Relaxed structures from a DFT study of an adatom of S on free-standing monolayer h-BN

They can include metastable forms and reference structures, such as a clean host or a free molecule. Learned potentials proposed many of the starting structures, and made any amorphous part.

A slab (B81N81S, charge +1, net moment 1 μB), relaxed in HSE06:
163
Lattice="22.4557 0 0 -11.2278 19.4472 0 0 0 16" pbc="T T F"
B 7.489 0.002 6.831
B 9.981 0.001 6.811
B 12.472 0.002 6.822
N 7.487 1.441 6.827
N 9.981 1.441 6.808
N 12.475 1.441 6.816
B 6.244 2.164 6.842
B 8.735 2.162 6.813
B 11.227 2.162 6.807
B 13.718 2.164 6.827
N 6.24 3.602 6.832
N 8.734 3.602 6.809
N 11.228 3.601 6.801
N 13.723 3.602 6.815
B 4.997 4.325 6.839
B 7.489 4.323 6.815
B 9.981 4.322 6.801
B 12.473 4.323 6.803
B 14.966 4.325 6.823
N 2.497 5.762 6.846
N 4.992 5.762 6.825
N 7.487 5.762 6.809
N 9.981 5.762 6.798
N 12.476 5.762 6.796
N 14.97 5.762 6.809
N 17.465 5.762 6.836
B -3.744 6.485 6.843
B 1.251 6.485 6.848
B 3.747 6.485 6.829
B 6.241 6.483 6.814
B 8.734 6.482 6.802
B 11.228 6.482 6.796
B 13.721 6.483 6.799
B 16.215 6.484 6.816
N -3.742 7.922 6.831
N -1.247 7.921 6.845
N 1.248 7.922 6.835
N 3.744 7.923 6.82
N 6.239 7.922 6.81
N 8.734 7.922 6.803
N 11.228 7.922 6.798
N 13.723 7.922 6.798
N 16.218 7.922 6.809
B -4.991 8.644 6.818
B -2.495 8.644 6.837
B 0.001 8.644 6.839
B 2.497 8.644 6.825
B 4.992 8.642 6.814
B 7.487 8.64 6.809
B 9.981 8.639 6.805
B 12.475 8.64 6.801
B 14.97 8.642 6.803
N -4.99 10.083 6.819
N -2.495 10.083 6.836
N 0.001 10.083 6.836
N 2.496 10.083 6.823
N 4.991 10.083 6.816
N 7.486 10.082 6.817
N 9.981 10.082 6.818
N 12.476 10.082 6.813
N 14.97 10.083 6.809
B -6.238 10.803 6.817
B -3.743 10.804 6.828
B -1.247 10.804 6.836
B 1.248 10.804 6.829
B 3.743 10.802 6.821
B 6.238 10.799 6.822
B 8.733 10.797 6.827
B 11.228 10.797 6.826
B 13.723 10.8 6.819
N -6.239 12.245 6.828
N -3.743 12.245 6.829
N -1.247 12.245 6.834
N 1.249 12.245 6.828
N 3.744 12.245 6.828
N 6.239 12.243 6.838
N 8.733 12.241 6.85
N 13.723 12.243 6.839
B -7.484 12.961 6.844
B -4.99 12.964 6.831
B -2.495 12.965 6.83
B 0 12.965 6.829
B 2.495 12.964 6.829
B 4.99 12.961 6.841
N -4.992 14.407 6.838
N -2.495 14.406 6.825
N 0.001 14.406 6.823
N 2.497 14.406 6.834
B -3.742 15.126 6.83
B -1.247 15.126 6.82
B 1.247 15.125 6.827
N -3.743 16.567 6.83
N -1.247 16.567 6.814
N 1.249 16.567 6.825
B -2.494 17.287 6.819
B -0.001 17.287 6.816
B 2.492 17.287 6.843
N -2.494 18.728 6.817
N 0.001 18.728 6.812
N 2.495 18.728 6.841
B 4.999 0.004 6.878
B 14.962 0.003 6.866
N 2.499 1.442 6.934
N 4.993 1.442 6.869
N 14.97 1.441 6.856
N 17.464 1.441 6.929
B 1.265 2.175 6.945
B 3.754 2.167 6.887
B 16.208 2.167 6.876
B 18.697 2.175 6.947
N -1.247 3.598 6.939
N 1.251 3.603 6.9
N 3.745 3.602 6.863
N 16.217 3.602 6.851
N 18.712 3.602 6.898
B -2.498 4.328 6.901
B 0.005 4.328 6.901
B 2.503 4.328 6.867
B 17.459 4.328 6.859
N -2.495 5.76 6.866
N 0.001 5.76 6.867
B -1.247 6.485 6.859
N 11.228 12.241 6.852
B 7.484 12.954 6.858
B 9.981 12.951 6.87
B 12.477 12.955 6.862
N -7.488 14.406 6.869
N 4.993 14.406 6.862
N 7.486 14.402 6.891
N 9.981 14.401 6.916
N 12.475 14.402 6.903
B -8.73 15.119 6.908
B -6.236 15.125 6.86
B 3.741 15.124 6.855
B 6.235 15.118 6.898
B 8.73 15.103 6.932
B 11.231 15.103 6.945
N -6.24 16.568 6.874
N 3.745 16.568 6.867
N 6.241 16.567 6.941
B -7.478 17.287 6.915
B -4.987 17.288 6.851
B 4.984 17.286 6.907
N -7.483 18.729 6.918
N -4.989 18.728 6.852
N 4.989 18.728 6.908
B 2.516 0.009 6.963
B 17.445 0.007 6.956
N 0.004 1.445 7.021
N 19.959 1.444 7.036
B -1.244 2.177 7.009
N -8.737 16.568 6.951
N 8.731 16.559 7.009
N 11.228 16.56 7.034
B -9.969 17.278 7.021
B 7.474 17.275 7.01
B 0.064 0.042 7.135
B 19.896 0.039 7.134
B 9.978 17.209 7.124
N -9.977 18.73 7.055
N 7.483 18.728 7.051
N 9.986 18.718 7.422
S 9.943 18.745 9.204

A slab (B81N81S, charge +2), relaxed in HSE06:
163
Lattice="22.4557 0 0 -11.2278 19.4472 0 0 0 16" pbc="T T F"
N 7.487 5.762 6.844
N 9.981 5.762 6.842
N 12.476 5.762 6.848
B 3.744 6.481 6.847
B 6.238 6.484 6.84
B 8.736 6.483 6.836
B 11.228 6.481 6.837
B 13.722 6.484 6.843
N -3.742 7.922 6.839
N -1.247 7.921 6.839
N 1.248 7.922 6.837
N 3.744 7.923 6.834
N 6.239 7.923 6.829
N 8.734 7.923 6.827
N 11.229 7.923 6.827
N 13.724 7.923 6.831
N 16.219 7.923 6.835
B -4.991 8.644 6.835
B -2.493 8.643 6.836
B 0 8.64 6.836
B 2.494 8.644 6.834
B 4.993 8.643 6.83
B 7.485 8.64 6.827
B 9.98 8.644 6.826
B 12.478 8.643 6.828
B 14.971 8.641 6.832
N -4.989 10.083 6.835
N -2.494 10.083 6.836
N 0.001 10.083 6.835
N 2.496 10.083 6.834
N 4.991 10.083 6.832
N 7.486 10.083 6.83
N 9.981 10.083 6.829
N 12.476 10.083 6.831
N 14.972 10.083 6.834
B -6.235 10.804 6.841
B -3.742 10.802 6.841
B -1.248 10.805 6.84
B 1.25 10.803 6.84
B 3.742 10.801 6.839
B 6.236 10.803 6.837
B 8.735 10.802 6.835
B 11.228 10.8 6.836
B 13.723 10.804 6.839
B 7.486 -0.001 6.922
B 9.979 0.002 6.913
B 12.476 0.001 6.924
N 4.992 1.442 6.937
N 7.487 1.441 6.91
N 9.981 1.44 6.903
N 12.475 1.44 6.913
N 14.97 1.441 6.943
B 3.748 2.164 6.941
B 6.24 2.164 6.91
B 8.736 2.161 6.895
B 11.227 2.159 6.897
B 13.72 2.163 6.915
B 16.215 2.167 6.948
N -1.247 3.6 6.937
N 1.251 3.603 6.92
N 3.746 3.603 6.904
N 6.24 3.602 6.885
N 8.734 3.601 6.874
N 11.229 3.601 6.876
N 13.723 3.601 6.89
N 16.217 3.602 6.91
N 18.711 3.603 6.925
B -2.496 4.324 6.91
B 0.003 4.322 6.907
B 2.499 4.325 6.893
B 4.994 4.323 6.879
B 7.486 4.321 6.866
B 9.98 4.324 6.863
B 12.477 4.323 6.87
B 14.969 4.322 6.885
B 17.462 4.325 6.898
N -2.495 5.761 6.871
N 0.001 5.761 6.869
N 2.497 5.762 6.861
N 4.992 5.763 6.852
N 14.97 5.763 6.857
N 17.465 5.762 6.865
B -3.743 6.481 6.856
B -1.248 6.483 6.858
B 1.25 6.482 6.854
B 16.219 6.484 6.851
N -6.237 12.244 6.858
N -3.742 12.244 6.855
N -1.247 12.244 6.853
N 1.248 12.244 6.854
N 3.743 12.244 6.855
N 6.238 12.243 6.854
N 8.733 12.243 6.853
N 11.229 12.243 6.856
N 13.724 12.244 6.858
B -7.485 12.963 6.874
B -4.991 12.966 6.869
B -2.493 12.964 6.864
B 0 12.962 6.863
B 2.494 12.965 6.867
B 4.992 12.963 6.87
B 7.484 12.959 6.87
B 9.98 12.959 6.872
B 12.479 12.96 6.874
N -7.485 14.405 6.908
N -4.99 14.405 6.895
N -2.495 14.405 6.886
N 0.001 14.405 6.885
N 2.496 14.405 6.894
N 4.991 14.405 6.905
N 7.484 14.402 6.909
N 9.981 14.402 6.916
N 12.477 14.403 6.914
B -8.732 15.123 6.937
B -6.236 15.124 6.917
B -3.743 15.123 6.9
B -1.249 15.126 6.894
B 1.25 15.125 6.9
B 3.742 15.122 6.916
B 6.236 15.121 6.934
B 8.733 15.112 6.941
B 11.23 15.112 6.946
N -6.239 16.567 6.944
N -3.742 16.566 6.918
N -1.247 16.566 6.91
N 1.248 16.566 6.918
N 3.744 16.566 6.944
B -4.99 17.288 6.934
B -2.493 17.286 6.916
B -0.001 17.284 6.916
B 2.493 17.287 6.935
N -4.989 18.727 6.937
N -2.495 18.727 6.918
N 0 18.727 6.918
N 2.495 18.727 6.939
B 2.509 0.008 7.014
B 4.996 0.001 6.951
B 14.966 -0.001 6.955
B 17.451 0.005 7.024
N 0.004 1.446 7.031
N 2.499 1.443 6.984
N 17.465 1.442 6.992
N 19.959 1.447 7.037
B -1.246 2.171 7.007
B 1.259 2.17 6.976
B 18.706 2.17 6.982
N -8.735 16.567 6.988
N 6.24 16.566 6.987
N 8.731 16.56 7.012
N 11.23 16.559 7.019
B -9.973 17.279 7.041
B -7.483 17.285 6.974
B 4.989 17.286 6.976
B 7.479 17.277 7.044
N -7.482 18.728 6.979
N 4.988 18.727 6.985
B 9.981 17.226 7.121
N -9.975 18.729 7.087
N 7.479 18.727 7.1
B 0.05 0.035 7.156
B 19.916 0.036 7.178
N 9.985 18.72 7.346
S 9.879 18.765 9.174

A slab (B81N81S, charge -1, net moment 1 μB), relaxed in r2SCAN+rVV10:
163
Lattice="22.4948 0 0 -11.2474 19.4811 0 0 0 16" pbc="T T F"
N -3.749 7.938 6.65
N -1.249 7.939 6.646
N 1.25 7.939 6.646
N 3.749 7.938 6.649
B -4.997 8.658 6.649
B -2.498 8.657 6.644
B 0 8.657 6.641
B 2.499 8.657 6.643
B 4.998 8.658 6.649
N -4.998 10.102 6.644
N -2.499 10.102 6.636
N 0 10.102 6.634
N 2.499 10.102 6.636
N 4.999 10.102 6.643
B -6.248 10.824 6.649
B -3.749 10.823 6.639
B -1.249 10.823 6.634
B 1.25 10.823 6.634
B 3.749 10.823 6.638
B 6.248 10.824 6.649
N -3.748 12.266 6.637
N -1.249 12.266 6.632
N 1.25 12.266 6.631
N 3.748 12.266 6.636
N 6.248 12.266 6.65
B -4.999 12.989 6.645
B -2.499 12.987 6.635
B 0 12.987 6.632
B 2.5 12.987 6.634
B 4.999 12.989 6.644
N -4.997 14.429 6.647
N -2.498 14.43 6.635
N 0 14.43 6.632
N 2.499 14.43 6.635
N 4.997 14.429 6.646
B -3.75 15.152 6.643
B -1.25 15.152 6.635
B 1.25 15.152 6.635
B 3.75 15.152 6.643
N -3.747 16.594 6.649
N -1.249 16.594 6.639
N 1.249 16.594 6.638
N 3.748 16.594 6.648
B -2.501 17.316 6.646
B 0 17.316 6.641
B 2.501 17.316 6.646
N 0 18.758 6.646
B 9.997 -0.002 6.652
B 12.499 -0.002 6.652
N 4.998 1.441 6.73
N 7.498 1.442 6.675
N 9.998 1.442 6.657
N 12.498 1.442 6.656
N 14.998 1.442 6.675
N 17.497 1.441 6.729
B 6.241 2.16 6.699
B 8.745 2.162 6.666
B 11.248 2.163 6.658
B 13.751 2.162 6.666
B 16.254 2.16 6.698
N -1.25 3.612 6.741
N 1.25 3.612 6.741
N 3.748 3.607 6.728
N 6.247 3.606 6.691
N 8.747 3.607 6.667
N 11.248 3.607 6.66
N 13.748 3.607 6.667
N 16.248 3.606 6.691
N 18.747 3.607 6.728
B -2.494 4.325 6.714
B 0 4.325 6.721
B 2.494 4.325 6.714
B 4.992 4.324 6.697
B 7.494 4.326 6.675
B 9.996 4.327 6.663
B 12.499 4.327 6.663
B 15.001 4.326 6.674
B 17.503 4.324 6.697
N -2.499 5.774 6.675
N 0 5.775 6.676
N 2.499 5.774 6.675
N 4.998 5.772 6.673
N 7.498 5.771 6.666
N 9.998 5.772 6.661
N 12.498 5.772 6.661
N 14.998 5.771 6.666
N 17.497 5.772 6.673
B -3.746 6.491 6.666
B -1.248 6.491 6.665
B 1.249 6.491 6.665
B 3.746 6.491 6.666
B 6.245 6.491 6.664
B 8.746 6.493 6.662
B 11.248 6.493 6.661
B 13.749 6.493 6.662
B 16.25 6.491 6.664
N 6.248 7.937 6.654
N 8.748 7.937 6.658
N 11.248 7.937 6.661
N 13.747 7.937 6.659
N 16.247 7.937 6.654
B 7.497 8.659 6.655
B 9.997 8.66 6.661
B 12.498 8.66 6.661
B 14.998 8.659 6.656
N 7.498 10.102 6.653
N 9.998 10.102 6.665
N 12.498 10.102 6.665
N 14.997 10.102 6.654
B 8.748 10.826 6.663
B 11.248 10.827 6.673
B 13.747 10.826 6.664
N -6.247 12.266 6.65
N 8.748 12.267 6.672
N 11.248 12.267 6.69
N 13.748 12.267 6.673
B -7.499 12.991 6.666
B 7.499 12.991 6.666
B 9.998 12.995 6.697
B 12.497 12.995 6.697
N -7.496 14.43 6.676
N 7.497 14.43 6.675
N 9.997 14.431 6.729
N 12.498 14.431 6.729
B -8.749 15.16 6.716
B -6.25 15.154 6.667
B 6.25 15.154 6.666
B 8.75 15.16 6.715
N -8.745 16.593 6.743
N -6.246 16.593 6.679
N 6.246 16.593 6.678
N 8.745 16.593 6.742
B -7.503 17.319 6.724
B -5.002 17.316 6.668
B 5.002 17.316 6.667
B 7.503 17.319 6.723
N -7.497 18.757 6.745
N -4.998 18.758 6.678
N -2.499 18.758 6.653
N 2.499 18.758 6.652
N 4.999 18.758 6.678
N 7.497 18.757 6.745
B -6.257 19.478 6.718
B -3.753 19.479 6.669
B 3.754 19.479 6.668
B 6.258 19.478 6.717
N 2.5 1.442 6.85
N 19.995 1.442 6.849
B 3.736 2.156 6.772
B 18.759 2.156 6.771
B 11.248 15.167 6.774
N 0 1.465 6.942
B -1.238 2.159 6.854
B 1.238 2.159 6.854
N 11.248 16.593 6.858
B -9.997 17.336 6.854
B 9.997 17.336 6.854
B -8.765 19.469 6.859
B 8.766 19.469 6.858
N -9.985 18.749 6.954
N 9.986 18.749 6.954
B 0 0.005 7.373
S 0 0.284 9.369

A slab (B81N81S, charge -1, net moment 1 μB), relaxed in HSE06:
163
Lattice="22.4557 0 0 -11.2278 19.4472 0 0 0 16" pbc="T T F"
B 7.48 -0.002 6.648
B 9.979 -0.001 6.619
B 12.477 -0.001 6.619
B 14.975 -0.002 6.649
N 9.98 1.44 6.627
N 12.476 1.44 6.627
B 8.729 2.159 6.642
B 11.228 2.159 6.628
B 13.727 2.159 6.642
N 8.732 3.601 6.643
N 11.228 3.601 6.631
N 13.724 3.601 6.643
B 9.979 4.32 6.635
B 12.477 4.32 6.635
N 7.484 5.762 6.642
N 9.98 5.762 6.633
N 12.476 5.762 6.633
N 14.972 5.762 6.641
B -3.739 6.48 6.647
B -1.246 6.48 6.65
B 1.246 6.48 6.65
B 3.739 6.48 6.647
B 6.234 6.481 6.64
B 8.731 6.482 6.634
B 11.228 6.483 6.632
B 13.725 6.482 6.634
B 16.222 6.481 6.64
N -3.742 7.924 6.619
N -1.247 7.925 6.616
N 1.247 7.925 6.616
N 3.742 7.924 6.619
N 6.237 7.923 6.624
N 8.732 7.923 6.629
N 11.228 7.924 6.632
N 13.723 7.923 6.629
N 16.219 7.923 6.624
B -4.989 8.643 6.615
B -2.494 8.643 6.608
B 0 8.642 6.605
B 2.494 8.643 6.608
B 4.989 8.643 6.616
B 7.484 8.644 6.625
B 9.98 8.645 6.633
B 12.476 8.645 6.633
B 14.972 8.644 6.625
N -4.99 10.085 6.604
N -2.495 10.085 6.591
N 0 10.085 6.587
N 2.495 10.085 6.592
N 4.99 10.085 6.605
N 7.485 10.085 6.623
N 9.98 10.085 6.64
N 12.476 10.085 6.64
N 14.971 10.085 6.623
B -6.237 10.806 6.615
B -3.742 10.805 6.595
B -1.247 10.804 6.584
B 1.247 10.804 6.584
B 3.742 10.805 6.595
B 6.237 10.806 6.615
B 8.733 10.808 6.639
B 13.723 10.808 6.638
N -6.237 12.245 6.618
N -3.742 12.245 6.591
N -1.247 12.245 6.577
N 1.247 12.245 6.577
N 3.742 12.245 6.592
N 6.237 12.245 6.619
B -7.486 12.97 6.644
B -4.991 12.967 6.607
B -2.495 12.966 6.584
B 0 12.965 6.577
B 2.495 12.966 6.585
B 4.991 12.967 6.608
B 7.486 12.97 6.645
N -4.989 14.405 6.615
N -2.494 14.405 6.587
N 0 14.405 6.578
N 2.494 14.405 6.587
N 4.989 14.405 6.616
B -6.239 15.129 6.648
B -3.744 15.127 6.606
B -1.248 15.126 6.586
B 1.248 15.126 6.586
B 3.744 15.127 6.606
B 6.239 15.129 6.649
N -3.742 16.566 6.617
N -1.247 16.566 6.593
N 1.247 16.566 6.594
N 3.742 16.566 6.617
B -2.497 17.286 6.61
B 0 17.286 6.598
B 2.497 17.286 6.61
N -2.495 18.726 6.622
N 0 18.727 6.608
N 2.495 18.726 6.622
N 4.989 1.439 6.732
N 7.484 1.44 6.657
N 14.972 1.44 6.657
N 17.467 1.439 6.732
B 6.23 2.157 6.69
B 16.226 2.157 6.69
N 3.741 3.601 6.732
N 6.236 3.601 6.679
N 16.22 3.601 6.679
N 18.715 3.601 6.731
B -2.489 4.317 6.719
B 0 4.317 6.732
B 2.489 4.317 6.719
B 4.983 4.317 6.689
B 7.481 4.319 6.654
B 14.975 4.319 6.654
B 17.473 4.317 6.689
N -2.494 5.764 6.665
N 0 5.765 6.67
N 2.494 5.764 6.665
N 4.989 5.762 6.656
N 17.467 5.762 6.655
B 11.228 10.809 6.651
N 8.733 12.246 6.653
N 11.228 12.246 6.676
N 13.723 12.246 6.653
B 9.981 12.974 6.686
B 12.475 12.974 6.685
N -7.484 14.406 6.662
N 7.484 14.406 6.663
N 9.98 14.407 6.729
N 12.476 14.407 6.728
B -8.734 15.135 6.714
B 8.734 15.135 6.715
N -6.235 16.565 6.668
N 6.236 16.565 6.669
B -7.49 17.289 6.73
B -4.994 17.287 6.65
B 4.994 17.287 6.651
B 7.49 17.289 6.73
N -4.99 18.726 6.666
N 4.99 18.726 6.667
B -6.247 19.444 6.719
B 6.247 19.444 6.72
B 3.729 2.153 6.783
B 18.727 2.153 6.783
N -1.248 3.606 6.759
N 1.248 3.606 6.759
B 11.228 15.141 6.78
N -8.73 16.565 6.754
N 8.73 16.566 6.755
N -7.484 18.725 6.758
N 7.484 18.725 6.759
N 2.496 1.441 6.876
N 19.96 1.441 6.876
B -1.234 2.156 6.886
B 1.235 2.156 6.886
N 11.228 16.565 6.877
B -9.979 17.306 6.879
B 9.979 17.306 6.879
B -8.75 19.436 6.886
B 8.75 19.436 6.886
N 0 1.463 6.995
N -9.967 18.717 6.994
N 9.967 18.717 6.994
B 0 0.004 7.42
S 0.002 0.227 9.423

A slab (B81N81S, charge -2), relaxed in r2SCAN+rVV10:
163
Lattice="22.4948 0 0 -11.2474 19.4811 0 0 0 16" pbc="T T F"
N -2.499 10.102 6.542
N 0 10.102 6.538
B -1.249 10.822 6.536
B 1.25 10.822 6.541
N -1.249 12.266 6.531
N 1.25 12.266 6.533
B -2.5 12.988 6.546
B 0 12.987 6.533
B 2.5 12.988 6.548
N 0 14.43 6.537
B 1.251 15.152 6.549
B 9.996 -0.002 6.599
B 12.5 -0.002 6.59
N 9.997 1.442 6.609
N 12.498 1.442 6.598
N 14.998 1.441 6.629
B 8.743 2.161 6.634
B 11.248 2.162 6.605
B 13.753 2.161 6.613
N 8.747 3.606 6.634
N 11.248 3.606 6.609
N 13.749 3.606 6.612
N 16.249 3.606 6.648
B 9.996 4.327 6.62
B 12.5 4.327 6.609
B 15.004 4.325 6.622
N -2.498 5.774 6.629
N 0 5.776 6.643
N 4.997 5.772 6.649
N 7.497 5.771 6.635
N 9.998 5.772 6.619
N 12.498 5.772 6.607
N 14.999 5.771 6.607
N 17.499 5.771 6.617
B -3.743 6.489 6.606
B -1.247 6.489 6.614
B 1.248 6.489 6.625
B 3.744 6.489 6.633
B 6.244 6.49 6.632
B 8.745 6.493 6.624
B 11.248 6.493 6.614
B 13.75 6.493 6.605
B 16.252 6.49 6.602
N -3.748 7.937 6.573
N -1.249 7.939 6.57
N 1.25 7.939 6.579
N 3.748 7.937 6.596
N 6.248 7.937 6.612
N 8.748 7.937 6.62
N 11.248 7.937 6.618
N 13.748 7.937 6.603
N 16.248 7.937 6.585
B -4.996 8.657 6.574
B -2.497 8.656 6.561
B 0 8.656 6.562
B 2.498 8.656 6.576
B 4.997 8.657 6.597
B 7.497 8.659 6.616
B 9.997 8.661 6.625
B 12.498 8.661 6.617
B 14.999 8.659 6.596
N -4.998 10.102 6.566
N 2.499 10.102 6.554
N 4.998 10.102 6.583
N 7.498 10.102 6.616
N 9.998 10.103 6.638
N 12.498 10.103 6.632
N 14.998 10.102 6.601
B -6.248 10.825 6.589
B -3.748 10.823 6.554
B 3.749 10.823 6.566
B 6.249 10.825 6.603
B 8.748 10.829 6.638
B 13.747 10.829 6.63
N -6.247 12.266 6.601
N -3.748 12.266 6.555
N 3.748 12.266 6.561
N 6.248 12.266 6.608
B -7.499 12.995 6.644
B -4.999 12.99 6.586
B 5 12.99 6.589
B 7.5 12.994 6.646
N -4.996 14.429 6.603
N -2.498 14.43 6.555
N 2.498 14.429 6.552
N 4.997 14.429 6.598
B -3.751 15.153 6.588
B -1.25 15.152 6.552
B 3.751 15.153 6.58
B 6.252 15.156 6.644
N -3.747 16.593 6.606
N -1.249 16.594 6.565
N 1.249 16.594 6.559
N 3.747 16.593 6.591
B -2.502 17.316 6.593
B 0 17.316 6.567
B 2.502 17.316 6.58
B 5.005 17.316 6.635
N -2.499 18.758 6.609
N 0 18.758 6.58
N 2.499 18.758 6.592
N 4.998 18.757 6.648
B -3.756 19.478 6.648
B 3.756 19.478 6.623
N 4.998 1.441 6.747
N 7.497 1.441 6.657
N 17.498 1.441 6.715
B 6.237 2.158 6.697
B 16.259 2.158 6.665
N -1.248 3.612 6.744
N 3.747 3.607 6.738
N 6.247 3.606 6.682
N 18.748 3.607 6.708
B -2.488 4.319 6.696
B 0 4.32 6.72
B 2.489 4.32 6.717
B 4.988 4.321 6.691
B 7.492 4.325 6.651
B 17.508 4.321 6.658
N 2.498 5.774 6.65
B 11.248 10.831 6.653
N 8.748 12.268 6.659
N 11.248 12.268 6.687
N 13.748 12.268 6.655
B 9.999 13.001 6.701
B 12.497 13.001 6.7
N -7.495 14.43 6.673
N 7.496 14.43 6.668
B -8.75 15.166 6.74
B -6.251 15.156 6.654
B 8.751 15.166 6.733
N -6.244 16.593 6.681
N 6.245 16.592 6.664
B -5.004 17.316 6.655
B 7.506 17.321 6.738
N -4.997 18.757 6.674
B -6.262 19.476 6.737
B 6.262 19.476 6.71
B 3.728 2.152 6.8
B 18.767 2.152 6.772
N 1.249 3.612 6.756
N 9.997 14.432 6.75
N 12.498 14.432 6.752
B 11.248 15.176 6.809
N -8.744 16.593 6.783
N 8.744 16.593 6.772
B -7.506 17.321 6.756
N -7.495 18.756 6.781
N 7.495 18.757 6.758
N 2.5 1.444 6.897
N 19.995 1.444 6.876
B -1.225 2.15 6.889
B 1.225 2.15 6.9
N 11.247 16.594 6.905
B -9.999 17.346 6.918
B 9.998 17.346 6.911
B -8.773 19.468 6.915
B 8.773 19.468 6.896
N -0.001 1.462 7.005
N -9.983 18.751 7.021
N 9.982 18.751 7.011
B -0.002 0.003 7.544
S -0.01 0.014 9.469

A slab (B81N81S, charge -2), relaxed in HSE06:
163
Lattice="22.4557 0 0 -11.2278 19.4472 0 0 0 16" pbc="T T F"
N -2.494 10.086 6.542
N 0 10.086 6.536
N 2.495 10.086 6.543
B -3.742 10.806 6.547
B -1.247 10.805 6.532
B 1.247 10.805 6.532
B 3.742 10.806 6.547
N -3.741 12.246 6.54
N -1.247 12.246 6.521
N 1.247 12.246 6.521
N 3.742 12.246 6.54
B -2.495 12.967 6.53
B 0 12.966 6.52
B 2.495 12.967 6.53
N -2.494 14.406 6.533
N 0 14.406 6.52
N 2.494 14.406 6.533
B -1.248 15.127 6.531
B 1.248 15.127 6.53
N -1.247 16.566 6.541
N 1.247 16.566 6.541
B 0 17.287 6.548
B 9.978 -0.001 6.578
B 12.478 -0.001 6.578
N 7.484 1.44 6.63
N 9.98 1.44 6.59
N 12.476 1.44 6.59
N 14.972 1.44 6.628
B 8.727 2.158 6.612
B 11.228 2.159 6.593
B 13.729 2.158 6.61
N 8.732 3.601 6.613
N 11.228 3.602 6.599
N 13.724 3.601 6.612
B 7.478 4.318 6.628
B 9.978 4.32 6.605
B 12.478 4.32 6.604
B 14.978 4.318 6.627
N -2.493 5.765 6.642
N 0 5.768 6.65
N 2.494 5.765 6.643
N 4.988 5.763 6.63
N 7.484 5.763 6.613
N 9.98 5.763 6.602
N 12.476 5.763 6.601
N 14.972 5.763 6.611
N 17.468 5.763 6.628
B -3.736 6.479 6.618
B -1.245 6.479 6.624
B 1.245 6.479 6.625
B 3.736 6.479 6.619
B 6.232 6.48 6.611
B 8.729 6.483 6.603
B 11.228 6.484 6.601
B 13.727 6.483 6.603
B 16.224 6.48 6.61
N -3.741 7.925 6.581
N -1.247 7.927 6.578
N 1.247 7.927 6.578
N 3.742 7.925 6.582
N 6.236 7.924 6.589
N 8.732 7.925 6.596
N 11.228 7.925 6.599
N 13.724 7.925 6.595
N 16.22 7.924 6.588
B -4.987 8.644 6.577
B -2.493 8.643 6.567
B 0 8.643 6.564
B 2.493 8.643 6.568
B 4.987 8.644 6.578
B 7.483 8.646 6.59
B 9.98 8.648 6.601
B 12.476 8.648 6.6
B 14.973 8.646 6.589
N -4.989 10.086 6.56
N 4.989 10.086 6.561
N 7.485 10.086 6.586
N 9.98 10.087 6.607
N 12.476 10.087 6.606
N 14.971 10.086 6.585
B -6.237 10.808 6.574
B 6.237 10.808 6.574
B 8.733 10.812 6.605
B 11.228 10.814 6.621
B 13.723 10.812 6.604
N -6.236 12.246 6.576
N 6.236 12.246 6.577
N 8.732 12.248 6.621
N 11.228 12.248 6.648
N 13.724 12.248 6.621
B -7.486 12.974 6.611
B -4.99 12.969 6.563
B 4.991 12.969 6.562
B 7.486 12.974 6.611
N -7.483 14.407 6.634
N -4.988 14.406 6.572
N 4.988 14.406 6.572
N 7.483 14.407 6.634
B -6.24 15.132 6.618
B -3.744 15.128 6.56
B 3.744 15.128 6.559
B 6.241 15.132 6.617
N -6.234 16.565 6.644
N -3.74 16.566 6.574
N 3.741 16.566 6.573
N 6.234 16.565 6.643
B -4.995 17.288 6.62
B -2.498 17.287 6.565
B 2.498 17.287 6.565
B 4.996 17.288 6.619
N -4.989 18.726 6.641
N -2.495 18.727 6.581
N 0 18.727 6.562
N 2.495 18.727 6.58
N 4.99 18.726 6.639
B -3.75 19.445 6.618
B 3.75 19.445 6.617
N 4.989 1.44 6.72
N 17.467 1.44 6.719
B 6.225 2.155 6.671
B 16.231 2.155 6.669
N 3.74 3.602 6.721
N 6.236 3.601 6.658
N 16.22 3.601 6.656
N 18.716 3.602 6.72
B -2.483 4.313 6.709
B 0 4.314 6.729
B 2.484 4.313 6.71
B 4.978 4.315 6.671
B 17.478 4.315 6.67
B 9.981 12.981 6.661
B 12.475 12.981 6.661
N 9.979 14.409 6.711
N 12.477 14.409 6.711
B -8.735 15.142 6.701
B 8.736 15.142 6.701
N -8.728 16.566 6.75
N 8.729 16.566 6.75
B -7.493 17.292 6.724
B 7.493 17.292 6.723
B -6.252 19.443 6.709
B 6.253 19.443 6.707
B 3.72 2.149 6.782
B 18.736 2.149 6.781
N -1.246 3.607 6.757
N 1.247 3.607 6.757
B 11.228 15.153 6.773
N -7.482 18.725 6.755
N 7.483 18.725 6.754
N 2.496 1.442 6.885
N 19.96 1.442 6.884
B -1.222 2.146 6.904
B 1.222 2.146 6.905
N 11.228 16.566 6.878
B -9.981 17.318 6.898
B 9.981 17.318 6.898
B -8.76 19.433 6.904
B 8.76 19.433 6.904
N 0 1.46 7.02
N -9.965 18.718 7.022
N 9.965 18.719 7.022
B 0 0.003 7.568
S 0.003 0.028 9.48
